Relaxed structures from a DFT study of interstitial H in amorphous In-Ga-Zn oxide (In:Ga:Zn = 3:2:1)

They can include metastable forms and reference structures, such as a clean host or a free molecule. Learned potentials proposed many of the starting structures, and made any amorphous part.

A periodic cell (Ga24In36O102Zn12), relaxed in r2SCAN:
174
Lattice="13.0773 0 0 0 13.0773 0 0 0 13.0773" pbc="T T T"
In 1.513 0.551 0.008
O 7.277 1.104 0.017
In 1.054 3.909 0.268
O 5.269 6.683 0.432
In 10.537 9.326 0.557
O 0.94 10.396 0.616
Ga 11.774 1.307 0.682
In 8.743 12.717 0.755
In 8.891 5.151 0.882
O 12.525 8.19 0.947
O 2.887 4.791 0.996
O 3.177 8.887 1.079
O 2.785 12.365 1.16
O 1.867 2.178 1.304
O 7.641 11.052 1.397
O 13.031 0.155 1.481
O 4.883 1.394 1.455
Zn 7.674 8.479 1.54
In 6.789 2.422 1.626
Ga 1.244 8.74 1.612
O 5.359 4.006 1.785
O 11.315 2.467 2.027
O 0.232 4.577 2.082
O 10.406 5.854 2.099
O 7.804 6.584 2.123
O 10.917 10.877 2.067
In 12.351 6.434 2.217
In 3.592 2.892 2.269
O 8.461 3.592 2.253
In 12.906 11.314 2.322
Zn 4.237 12.839 2.336
O 1.35 7.031 2.401
O 6.041 9.189 2.403
O 9.034 0.653 2.489
In 5.906 5.896 2.46
O 9.511 8.66 2.461
Ga 2.625 5.731 2.593
Ga 4.289 8.617 2.622
Ga 9.66 2.333 2.821
Zn 1.27 0.812 2.952
Ga 12.584 3.307 3.136
O 4.124 6.806 3.096
O 0.772 9.636 3.177
Ga 6.803 10.834 3.16
O 5.82 12.425 3.312
Ga 10.018 10.108 3.517
O 3.143 0.964 3.559
In 9.442 6.874 3.732
O 6.633 2.207 3.777
O 2.915 4.277 3.796
O 8.583 11.138 3.996
O 0.551 2.166 4.07
O 3.675 9.545 4.085
O 0.698 12.219 4.12
O 11.774 7.053 4.191
Zn 9.277 13.028 4.336
O 6.266 5.133 4.398
Ga 6.28 0.622 4.59
O 9.366 2.319 4.619
O 11.691 3.955 4.551
Zn 12.793 8.675 4.624
Zn 2.016 10.554 4.589
In 7.8 3.762 4.758
O 11.085 0.288 4.87
O 11.194 9.818 4.888
Zn 1.787 3.314 5.045
O 6.299 10.409 5.043
O 9.234 5.354 5.162
Ga 3.283 0.442 5.297
O 8.726 8.229 5.379
Ga 4.883 9.37 5.513
Ga 12.643 12.706 5.497
In 4.738 5.759 5.586
O 7.722 0.032 5.651
O 5.669 7.683 5.661
O 4.962 0.919 5.841
In 11.075 2.315 5.823
In 11.759 5.576 5.798
O 1.047 9.41 5.889
O 2.945 11.834 5.855
O 2.906 6.44 6.04
Zn 7.856 11.007 5.953
O 2.474 1.776 6.364
Ga 7.291 7.912 6.502
In 10.282 9.023 6.637
O 0.892 3.774 6.73
O 12.678 1.16 6.79
O 0.194 6.597 6.756
Zn 2.383 8.114 6.752
O 8.002 3.313 6.893
O 12.602 11.673 7.041
O 3.864 9.469 7.084
O 10.949 3.939 7.186
O 4.87 4.301 7.19
Zn 1.693 5.433 7.177
O 9.295 10.793 7.188
In 9.294 5.28 7.343
O 10.728 6.959 7.266
In 7.998 1.121 7.418
Ga 0.996 2.127 7.518
In 4.229 2.155 7.519
Ga 0.479 10.114 7.522
O 10.059 1.286 7.615
O 7.572 6.398 7.588
Ga 3.508 11.349 7.559
O 7.062 9.192 7.815
O 11.921 9.233 8.043
Zn 6.582 3.679 8.068
Ga 12.504 7.413 8.214
O 6.124 1.621 8.26
In 11.461 12.949 8.278
O 1.262 8.473 8.382
O 3.665 0.171 8.499
O 5.114 11.224 8.516
O 1.877 11.057 8.562
O 2.332 5.832 8.91
O 7.637 12.639 8.909
Ga 5.596 12.949 9.011
In 10.423 2.855 9.082
O 5.247 7.145 9.126
In 8.296 10.586 9.052
In 4.278 5.203 9.19
In 5.378 9.241 9.173
O 1.035 1.469 9.267
O 3.617 3.137 9.253
Ga 6.953 6.53 9.323
O 9.586 4.835 9.451
O 6.439 4.711 9.672
O 9.558 9.081 9.824
O 10.784 11.692 9.767
O 12.525 6.684 9.924
Zn 11.31 9.813 9.917
In 2.069 12.739 9.898
O 12.166 3.716 9.954
O 11.487 1.123 10.107
O 8.567 2.381 10.099
In 2.044 9.197 10.14
O 6.913 9.833 10.517
Ga 12.997 2.251 10.65
In 1.47 5.56 10.7
O 5.825 0.281 10.758
O 7.934 6.696 10.835
O 13.033 9.461 10.808
In 7.864 0.659 10.917
Ga 3.226 2.599 10.924
In 11.197 5.328 10.901
O 4.021 9.089 10.927
In 8.123 4.296 11
O 1.613 3.462 11.279
O 3.765 5.529 11.289
Ga 8.963 8.131 11.264
O 2.116 11.037 11.314
Ga 11.188 12.58 11.374
O 2.896 0.803 11.493
O 1.797 7.572 11.64
O 0.123 12.666 11.555
O 8.523 11.993 11.82
In 12.745 7.66 11.957
Ga 0.201 10.847 12.05
O 4.608 2.763 12.088
O 10.622 7.655 12.085
O 9.861 4.558 12.236
In 3.855 7.45 12.24
O 13.035 5.5 12.265
O 11.382 10.845 12.349
In 6.98 10.647 12.415
In 5.064 0.681 12.59
O 12.92 2.147 12.562
O 10.479 0.478 12.822
In 5.033 4.661 12.806
O 7.167 4.325 12.855
O 8.444 9.01 12.855
O 5.159 11.576 12.925
In 3.286 10.732 13.02

A periodic cell (Ga24HIn36O102Zn12, charge +1), relaxed in r2SCAN:
175
Lattice="13.0773 0 0 0 13.0773 0 0 0 13.0773" pbc="T T T"
In 1.586 0.632 0.027
O 7.285 1.116 0.035
In 3.233 10.816 0.022
In 1.074 3.919 0.299
O 5.31 6.758 0.476
In 10.556 9.392 0.534
O 0.901 10.46 0.539
Ga 11.788 1.281 0.705
In 8.717 12.772 0.844
In 8.957 5.145 0.898
O 12.576 8.213 0.903
O 2.924 4.816 1.074
O 3.183 8.927 1.07
O 2.758 12.412 1.283
O 1.906 2.214 1.355
O 7.623 11.105 1.354
O 0 0.175 1.485
O 4.892 1.457 1.467
Zn 7.672 8.498 1.482
Ga 1.251 8.765 1.558
In 6.8 2.462 1.656
O 5.406 4.061 1.811
O 10.934 10.904 2.034
O 11.338 2.442 2.079
O 0.228 4.603 2.088
O 10.444 5.829 2.145
O 7.846 6.614 2.115
In 12.377 6.476 2.163
In 3.619 2.974 2.296
O 8.494 3.601 2.297
In 12.938 11.341 2.27
O 1.37 7.073 2.412
O 9.514 8.699 2.413
O 6.057 9.218 2.386
Zn 4.264 12.911 2.376
In 5.944 5.952 2.485
O 9.009 0.658 2.61
Ga 2.64 5.779 2.643
Ga 4.301 8.645 2.611
Ga 9.682 2.327 2.849
Zn 1.346 0.806 2.929
Ga 12.598 3.329 3.146
O 4.155 6.841 3.137
O 0.817 9.685 3.126
Ga 6.797 10.859 3.149
O 5.859 12.483 3.313
Ga 10.021 10.132 3.488
O 3.191 1.058 3.623
In 9.423 6.921 3.687
O 6.683 2.249 3.825
O 2.916 4.326 3.879
O 0.568 2.147 4.035
O 8.565 11.123 3.986
O 11.785 7.162 4.117
O 3.683 9.567 4.077
O 0.698 12.241 4.091
O 6.358 5.194 4.422
Zn 9.266 12.996 4.397
Ga 6.291 0.66 4.616
Zn 12.829 8.76 4.564
Zn 2.04 10.593 4.574
O 9.483 2.343 4.662
O 11.902 3.947 4.684
In 7.883 3.801 4.763
O 11.195 9.842 4.862
Zn 1.789 3.235 5.023
O 6.265 10.438 5.011
O 9.377 5.38 5.175
O 8.732 8.244 5.344
O 10.941 13.073 5.335
Ga 3.306 0.521 5.354
Ga 4.893 9.361 5.497
Ga 12.749 12.724 5.522
In 4.768 5.762 5.582
O 7.707 0.031 5.689
In 11.657 5.713 5.659
O 5.697 7.687 5.688
O 4.989 0.969 5.897
In 11.129 2.3 5.91
O 1.08 9.417 5.867
O 2.892 11.919 5.876
Zn 7.785 10.985 5.98
O 2.928 6.427 6.065
O 2.486 1.919 6.415
Ga 7.329 7.907 6.51
O 12.817 1.206 6.603
In 10.308 8.973 6.578
Zn 2.409 8.13 6.732
O 0.165 6.477 6.767
O 8.06 3.358 6.902
O 12.671 11.661 7.05
O 0.792 3.737 7.139
O 3.872 9.484 7.057
O 9.365 10.84 7.112
O 4.926 4.334 7.202
Zn 1.738 5.484 7.24
O 11.104 3.894 7.286
H 12.911 3.958 7.294
O 10.742 6.959 7.25
In 7.957 1.183 7.418
In 9.406 5.226 7.423
Ga 0.511 10.101 7.525
Ga 3.502 11.364 7.545
O 10.038 1.236 7.634
In 4.264 2.217 7.582
O 7.718 6.437 7.609
Ga 1.022 1.942 7.652
O 7.147 9.319 7.708
In 10.791 12.351 7.654
O 11.921 9.217 7.996
Zn 6.64 3.727 8.091
Ga 12.522 7.384 8.206
O 6.137 1.677 8.341
O 1.247 8.446 8.359
O 5.138 11.261 8.426
O 3.678 0.215 8.521
O 1.93 11.021 8.581
O 7.646 12.667 8.869
O 2.399 5.9 8.957
O 5.356 7.195 8.993
Ga 5.616 12.95 9.007
In 5.424 9.287 9.094
In 8.375 10.618 9.095
In 10.409 2.668 9.167
In 4.352 5.269 9.189
O 3.612 3.209 9.28
Ga 7.028 6.562 9.317
O 0.981 1.316 9.357
O 9.71 4.759 9.485
O 10.444 11.54 9.577
O 6.494 4.763 9.678
O 9.547 8.968 9.762
O 12.513 6.64 9.914
Zn 11.292 9.767 9.878
O 12.201 3.328 10.033
In 2.151 12.719 9.974
O 8.477 2.452 10.072
In 2.065 9.201 10.117
O 11.103 0.898 10.37
O 6.913 9.94 10.477
O 5.849 0.133 10.795
Ga 12.748 1.676 10.754
In 1.654 5.592 10.806
O 4.068 9.062 10.798
O 13.032 9.527 10.768
In 7.802 0.761 10.915
In 11.41 5.066 10.88
O 7.962 6.692 10.866
Ga 3.331 2.662 10.98
In 8.197 4.379 11.019
O 3.92 5.65 11.296
Ga 9.003 8.123 11.281
O 2.171 11.007 11.321
Ga 10.553 12.427 11.324
O 1.846 3.606 11.461
O 0.392 12.842 11.496
O 3.047 0.851 11.554
O 1.828 7.618 11.665
O 8.643 12.094 11.742
In 12.739 7.672 11.887
O 4.811 2.819 12.037
Ga 0.183 10.997 11.953
O 9.945 4.597 12.245
In 3.933 7.556 12.245
O 10.644 7.817 12.154
O 11.357 10.947 12.217
O 13.073 5.519 12.261
In 6.962 10.712 12.382
In 5.076 0.714 12.6
O 12.929 2.15 12.604
In 5.112 4.724 12.821
O 8.408 9.082 12.808
O 7.245 4.367 12.888
O 10.434 0.43 12.994
O 5.14 11.6 12.983

A periodic cell (Ga24HIn36O102Zn12, charge +1), relaxed in HSE06:
175
Lattice="13.0773 0 0 0 13.0773 0 0 0 13.0773" pbc="T T T"
In 1.582 0.632 0.017
O 7.266 1.145 0.047
In 3.238 10.835 0.015
In 1.043 3.921 0.277
O 5.313 6.769 0.455
In 10.56 9.395 0.538
O 0.893 10.468 0.542
Ga 11.79 1.28 0.709
In 8.698 12.817 0.836
In 8.979 5.141 0.894
O 12.595 8.194 0.891
O 2.889 4.842 1.034
O 3.18 8.953 1.057
O 1.902 2.221 1.321
O 7.612 11.159 1.344
O 2.77 12.428 1.263
O 0.004 0.168 1.479
O 4.889 1.461 1.485
Zn 7.672 8.468 1.487
Ga 1.252 8.769 1.554
In 6.797 2.447 1.691
O 5.444 4.077 1.738
O 10.959 10.86 2.045
O 11.338 2.432 2.089
In 3.628 3.039 2.132
O 0.185 4.607 2.052
O 10.441 5.859 2.137
O 7.838 6.592 2.13
In 12.378 6.487 2.17
O 8.501 3.582 2.254
In 12.942 11.338 2.268
O 1.372 7.077 2.415
O 9.507 8.687 2.421
O 6.061 9.246 2.355
Zn 4.225 12.955 2.421
In 5.942 5.936 2.489
O 9.01 0.664 2.609
Ga 2.661 5.804 2.604
Ga 4.313 8.665 2.584
Zn 1.32 0.804 2.921
Ga 9.681 2.33 2.854
Ga 12.579 3.357 3.149
O 4.17 6.863 3.086
O 0.816 9.686 3.12
Ga 6.793 10.875 3.138
O 5.832 12.484 3.338
Ga 10.015 10.116 3.49
O 3.139 1.072 3.676
In 9.424 6.909 3.694
O 6.71 2.244 3.836
O 2.997 4.32 3.778
O 0.566 2.178 4
O 8.567 11.123 3.971
O 11.796 7.139 4.125
O 3.696 9.566 4.06
O 0.668 12.236 4.091
O 6.325 5.156 4.419
Zn 9.259 13.001 4.394
Ga 6.281 0.666 4.627
Zn 12.825 8.758 4.556
Zn 2.041 10.569 4.581
O 9.486 2.35 4.664
O 11.86 3.95 4.681
Zn 2.004 3.079 4.828
In 7.878 3.799 4.793
O 11.18 9.814 4.864
O 6.276 10.411 4.996
O 9.351 5.376 5.172
Ga 3.304 0.501 5.392
O 8.734 8.236 5.359
O 10.92 13.057 5.358
Ga 4.897 9.346 5.483
Ga 12.726 12.715 5.524
In 4.794 5.755 5.626
O 7.696 0.03 5.689
In 11.69 5.702 5.671
O 5.706 7.676 5.695
O 4.978 0.987 5.899
In 11.123 2.307 5.917
O 1.073 9.406 5.875
O 2.887 11.904 5.893
Zn 7.795 10.982 5.956
O 2.941 6.38 6.089
O 2.483 1.947 6.425
Ga 7.33 7.914 6.526
O 12.821 1.218 6.558
In 10.311 8.958 6.577
Zn 2.396 8.096 6.742
O 0.18 6.48 6.777
O 8.05 3.346 6.909
O 3.863 9.469 7.025
O 9.359 10.818 7.113
O 12.656 11.661 7.056
O 4.936 4.327 7.225
O 10.755 6.945 7.226
O 11.067 3.875 7.295
Zn 1.727 5.435 7.259
In 7.952 1.166 7.414
O 0.727 3.751 7.383
In 9.408 5.226 7.412
H 12.854 3.953 7.539
Ga 0.505 10.1 7.525
Ga 3.487 11.313 7.55
O 10.025 1.214 7.646
Ga 0.993 1.95 7.646
In 4.255 2.214 7.611
O 7.738 6.444 7.613
In 10.771 12.33 7.645
O 7.135 9.315 7.731
O 11.916 9.211 7.993
Zn 6.641 3.693 8.127
Ga 12.529 7.389 8.206
O 6.138 1.666 8.321
O 1.243 8.456 8.372
O 3.683 0.225 8.525
O 5.087 11.239 8.482
O 1.92 11.022 8.585
O 7.615 12.654 8.863
O 2.418 5.901 8.967
O 5.378 7.199 8.998
Ga 5.6 12.94 9.014
In 5.44 9.283 9.136
In 8.368 10.616 9.093
In 10.393 2.649 9.168
In 4.368 5.281 9.185
O 0.957 1.271 9.339
O 3.673 3.214 9.318
Ga 7.045 6.562 9.314
O 9.726 4.753 9.469
O 10.425 11.544 9.57
O 6.515 4.772 9.689
O 9.537 8.986 9.773
O 12.477 6.658 9.91
Zn 11.288 9.776 9.88
O 12.173 3.294 10.033
In 2.159 12.722 9.972
O 8.483 2.46 10.093
In 2.055 9.203 10.128
O 11.088 0.886 10.387
O 6.918 9.969 10.495
Ga 12.739 1.646 10.746
O 5.831 0.212 10.785
In 11.436 5.05 10.85
In 1.697 5.592 10.814
O 7.985 6.713 10.85
O 4.054 9.04 10.788
O 13.033 9.526 10.783
In 7.782 0.779 10.908
Ga 3.341 2.673 11.006
In 8.25 4.411 11
O 3.953 5.656 11.286
Ga 9.009 8.142 11.291
O 2.179 11.009 11.32
Ga 10.536 12.425 11.33
O 1.85 3.613 11.459
O 0.402 12.835 11.504
O 3.044 0.859 11.555
O 1.833 7.609 11.66
O 8.625 12.134 11.744
In 12.738 7.661 11.878
Ga 0.177 10.998 11.959
O 4.781 2.832 12.109
O 9.979 4.651 12.234
O 0.012 5.517 12.215
In 3.932 7.553 12.237
O 10.655 7.864 12.158
O 11.349 10.951 12.21
In 6.976 10.722 12.398
In 5.074 0.717 12.614
O 12.921 2.14 12.595
O 7.298 4.426 12.837
In 5.213 4.761 12.751
O 8.406 9.091 12.822
O 5.139 11.607 12.934
O 10.438 0.418 13.015

A periodic cell (Ga24HIn36O102Zn12, charge +1), relaxed in r2SCAN:
175
Lattice="13.0773 0 0 0 13.0773 0 0 0 13.0773" pbc="T T T"
In 1.597 0.62 0.011
O 7.287 1.117 0.024
In 1.057 3.925 0.288
O 5.317 6.755 0.484
In 10.575 9.36 0.537
O 0.884 10.465 0.531
Ga 11.792 1.3 0.694
In 8.722 12.782 0.834
In 8.943 5.134 0.939
O 12.554 8.228 0.915
O 2.918 4.822 1.032
O 3.192 8.943 1.053
O 2.81 12.395 1.177
O 1.9 2.216 1.322
O 7.664 11.091 1.349
O 0.012 0.179 1.453
O 4.896 1.457 1.455
Zn 7.712 8.468 1.513
In 6.793 2.49 1.626
Ga 1.259 8.787 1.555
O 5.37 4.056 1.841
O 10.942 10.883 2.033
O 11.349 2.438 2.086
O 0.23 4.606 2.089
O 10.455 5.834 2.141
In 12.387 6.479 2.19
O 7.853 6.593 2.154
In 3.599 2.939 2.328
O 8.506 3.58 2.314
In 12.936 11.346 2.269
Zn 4.278 12.878 2.329
O 1.38 7.079 2.373
O 9.548 8.658 2.432
O 6.075 9.207 2.361
In 5.945 5.941 2.506
O 9.078 0.626 2.602
Ga 2.649 5.774 2.617
Ga 4.315 8.642 2.591
Zn 1.32 0.842 2.936
Ga 9.695 2.311 2.876
O 4.153 6.845 3.118
O 0.811 9.682 3.131
Ga 6.812 10.834 3.143
Ga 12.597 3.343 3.164
O 5.871 12.452 3.277
Ga 10.038 10.107 3.491
O 3.194 0.992 3.567
In 9.474 6.876 3.74
O 6.698 2.219 3.795
O 2.914 4.329 3.851
O 0.615 2.21 4.036
O 8.574 11.088 3.985
O 3.692 9.551 4.061
O 0.686 12.263 4.074
O 11.817 7.079 4.181
O 6.331 5.157 4.431
Zn 9.268 12.973 4.394
Ga 6.296 0.63 4.58
O 11.76 3.933 4.647
Zn 12.84 8.71 4.583
Zn 2.044 10.566 4.564
O 9.455 2.279 4.688
In 7.864 3.772 4.777
O 11.205 9.794 4.866
O 6.268 10.409 5.003
Zn 1.762 3.35 5.112
O 9.322 5.346 5.207
Ga 3.323 0.477 5.308
O 8.739 8.221 5.374
O 10.922 13.002 5.363
Ga 4.885 9.344 5.494
Ga 12.749 12.734 5.516
In 4.76 5.749 5.59
O 5.7 7.675 5.693
O 7.699 13.065 5.67
In 11.785 5.616 5.78
O 2.931 11.867 5.837
O 5.005 0.942 5.859
In 11.098 2.318 5.945
O 1.085 9.409 5.87
Zn 7.792 10.953 5.971
O 2.941 6.423 6.094
O 2.51 1.8 6.377
Ga 7.319 7.912 6.526
O 12.773 1.215 6.588
In 10.323 8.937 6.587
O 0.234 6.575 6.776
Zn 2.392 8.107 6.75
O 8.018 3.336 6.92
O 0.929 3.764 6.869
O 12.691 11.672 7.047
O 3.874 9.468 7.063
O 9.364 10.808 7.123
O 4.923 4.33 7.216
Zn 1.738 5.431 7.255
O 10.775 6.92 7.27
In 7.919 1.157 7.38
O 10.994 3.865 7.358
In 9.366 5.244 7.417
Ga 1.007 2.054 7.531
In 4.232 2.211 7.541
Ga 0.517 10.114 7.515
Ga 3.506 11.347 7.525
O 9.993 1.219 7.646
In 10.779 12.344 7.594
O 7.699 6.461 7.653
O 7.134 9.326 7.724
O 11.922 9.23 8.003
Zn 6.614 3.693 8.135
Ga 12.554 7.417 8.226
O 6.105 1.663 8.316
O 1.257 8.482 8.387
O 3.671 0.213 8.502
O 5.12 11.256 8.45
O 1.931 11.044 8.569
O 7.624 12.663 8.875
O 2.373 5.917 8.974
Ga 5.582 12.96 9.002
O 5.327 7.215 9.07
In 5.425 9.3 9.122
In 8.37 10.629 9.095
In 10.297 2.695 9.16
In 4.324 5.269 9.183
O 0.931 1.412 9.281
O 3.613 3.206 9.266
H 12.698 3.774 9.261
Ga 7.001 6.566 9.355
O 9.677 4.783 9.54
O 10.482 11.609 9.57
O 6.465 4.77 9.701
O 9.565 9.007 9.779
O 12.524 6.65 9.92
Zn 11.303 9.821 9.875
In 2.117 12.775 9.904
O 12.208 3.458 10.037
O 8.4 2.472 10.085
In 2.075 9.251 10.125
O 11.06 1.04 10.385
O 6.94 9.908 10.501
Ga 12.772 1.618 10.741
O 5.811 0.162 10.784
In 1.659 5.635 10.839
O 13.036 9.543 10.767
In 7.769 0.75 10.907
O 7.959 6.695 10.891
O 4.068 9.148 10.882
Ga 3.311 2.68 10.964
In 11.261 5.293 10.966
In 8.129 4.369 11.067
O 3.901 5.666 11.304
Ga 9.009 8.13 11.273
O 2.131 11.071 11.304
Ga 10.549 12.463 11.312
O 1.815 3.625 11.432
O 0.347 12.88 11.435
O 3.008 0.87 11.508
O 1.843 7.657 11.676
O 8.647 12.101 11.725
In 12.777 7.717 11.907
Ga 0.174 11.018 11.948
O 4.78 2.827 12.037
O 10.66 7.71 12.108
O 11.347 10.947 12.195
O 9.903 4.537 12.282
O 13.045 5.549 12.266
In 3.952 7.569 12.256
In 7 10.692 12.401
In 5.055 0.72 12.595
O 12.901 2.179 12.56
O 8.47 9.062 12.829
O 7.202 4.347 12.944
In 5.037 4.719 12.866
O 10.451 0.426 12.978
In 3.292 10.791 13.007
O 5.187 11.601 12.964

A periodic cell (Ga24HIn36O102Zn12, charge +1), relaxed in HSE06:
175
Lattice="13.0773 0 0 0 13.0773 0 0 0 13.0773" pbc="T T T"
In 1.599 0.62 0.012
O 7.267 1.142 0.037
In 1.048 3.92 0.285
O 5.298 6.757 0.485
In 10.574 9.37 0.538
O 0.875 10.47 0.532
Ga 11.796 1.3 0.695
In 8.704 12.825 0.823
In 8.944 5.135 0.939
O 12.575 8.209 0.906
O 2.896 4.818 1.04
O 3.187 8.959 1.042
O 2.818 12.401 1.157
O 1.888 2.215 1.31
O 7.654 11.144 1.336
O 0.014 0.175 1.448
O 4.88 1.467 1.464
Zn 7.702 8.439 1.513
In 6.773 2.483 1.65
Ga 1.258 8.783 1.553
O 5.372 4.057 1.821
O 0.168 4.607 2.045
O 10.972 10.839 2.039
O 11.344 2.43 2.091
O 10.439 5.861 2.14
In 12.376 6.488 2.189
O 7.83 6.572 2.172
In 3.575 2.963 2.289
O 8.504 3.557 2.264
O 6.074 9.231 2.333
In 12.947 11.347 2.264
Zn 4.257 12.902 2.349
O 1.375 7.076 2.382
O 9.532 8.649 2.435
In 5.931 5.92 2.526
O 9.096 0.621 2.599
Ga 2.652 5.784 2.615
Ga 4.323 8.649 2.569
Zn 1.299 0.851 2.947
Ga 9.686 2.31 2.866
O 4.158 6.856 3.091
O 0.824 9.691 3.124
Ga 6.813 10.846 3.127
Ga 12.575 3.363 3.16
O 5.858 12.451 3.29
Ga 10.035 10.091 3.486
O 3.17 0.99 3.579
In 9.46 6.87 3.742
O 6.735 2.209 3.798
O 2.89 4.32 3.818
O 0.602 2.238 4.019
O 3.71 9.547 4.046
O 8.58 11.088 3.966
O 0.655 12.265 4.075
O 11.826 7.081 4.175
O 6.293 5.115 4.441
Zn 9.27 12.972 4.386
Ga 6.293 0.631 4.582
Zn 12.841 8.729 4.565
Zn 2.06 10.552 4.574
O 9.474 2.305 4.677
O 11.778 3.956 4.668
In 7.856 3.765 4.802
O 11.193 9.78 4.864
O 6.286 10.388 4.987
Zn 1.76 3.343 5.109
O 9.287 5.343 5.196
Ga 3.326 0.481 5.317
O 8.748 8.216 5.388
O 10.906 12.994 5.384
Ga 4.898 9.334 5.479
Ga 12.727 12.726 5.52
In 4.793 5.755 5.653
O 5.721 7.67 5.701
O 7.698 13.068 5.665
O 5.003 0.963 5.849
In 11.813 5.643 5.77
O 2.94 11.871 5.841
In 11.096 2.326 5.945
O 1.078 9.412 5.877
Zn 7.809 10.956 5.941
O 2.967 6.412 6.121
O 2.521 1.792 6.396
Ga 7.332 7.916 6.543
O 12.77 1.223 6.562
In 10.33 8.933 6.582
O 0.245 6.564 6.801
Zn 2.39 8.104 6.752
O 8.015 3.318 6.923
O 0.953 3.752 6.88
O 3.872 9.467 7.028
O 9.359 10.792 7.124
O 12.672 11.672 7.054
O 4.93 4.326 7.246
O 10.785 6.911 7.238
Zn 1.75 5.421 7.279
In 7.912 1.139 7.378
O 10.979 3.839 7.364
In 9.383 5.236 7.402
Ga 1.004 2.038 7.523
Ga 0.513 10.118 7.519
Ga 3.499 11.318 7.523
In 4.231 2.199 7.567
O 7.728 6.456 7.65
In 10.761 12.33 7.594
O 9.978 1.2 7.653
O 7.129 9.31 7.754
O 11.918 9.225 8.001
Zn 6.618 3.668 8.155
Ga 12.557 7.423 8.229
O 6.109 1.647 8.305
O 1.256 8.49 8.398
O 3.683 0.211 8.514
O 5.083 11.231 8.493
O 1.926 11.049 8.566
O 7.599 12.65 8.871
O 2.388 5.889 9.002
Ga 5.576 12.94 9.012
O 5.349 7.208 9.066
In 8.36 10.625 9.091
In 10.289 2.673 9.155
H 12.692 3.737 9.229
In 4.343 5.266 9.201
In 5.439 9.29 9.158
O 0.932 1.389 9.272
O 3.657 3.201 9.294
Ga 7.022 6.561 9.343
O 9.695 4.763 9.526
O 10.463 11.614 9.566
O 6.491 4.773 9.704
O 9.553 9.027 9.792
O 12.47 6.679 9.921
Zn 11.295 9.829 9.883
In 2.135 12.77 9.909
O 12.213 3.432 10.01
O 8.42 2.477 10.12
In 2.063 9.245 10.137
O 11.066 1.031 10.386
O 6.938 9.94 10.514
Ga 12.779 1.59 10.736
O 5.798 0.219 10.78
O 13.035 9.541 10.781
In 7.747 0.77 10.907
In 11.294 5.247 10.926
In 1.698 5.627 10.866
O 7.986 6.712 10.868
O 4.054 9.11 10.864
Ga 3.324 2.68 10.984
In 8.162 4.396 11.059
O 3.923 5.667 11.312
Ga 9.009 8.151 11.286
O 2.142 11.06 11.302
Ga 10.534 12.469 11.312
O 1.831 3.627 11.448
O 0.374 12.875 11.438
O 3.008 0.872 11.515
O 1.839 7.645 11.676
O 8.633 12.142 11.727
In 12.768 7.704 11.898
Ga 0.171 11.018 11.952
O 4.772 2.833 12.076
O 10.665 7.801 12.13
O 13.055 5.538 12.221
O 11.345 10.967 12.187
O 9.918 4.609 12.271
In 3.948 7.565 12.256
In 7.008 10.707 12.412
In 5.051 0.723 12.607
O 12.898 2.169 12.55
O 8.446 9.072 12.84
O 7.223 4.4 12.913
In 5.082 4.732 12.851
O 5.18 11.604 12.921
O 10.449 0.431 12.985
In 3.292 10.803 13.005
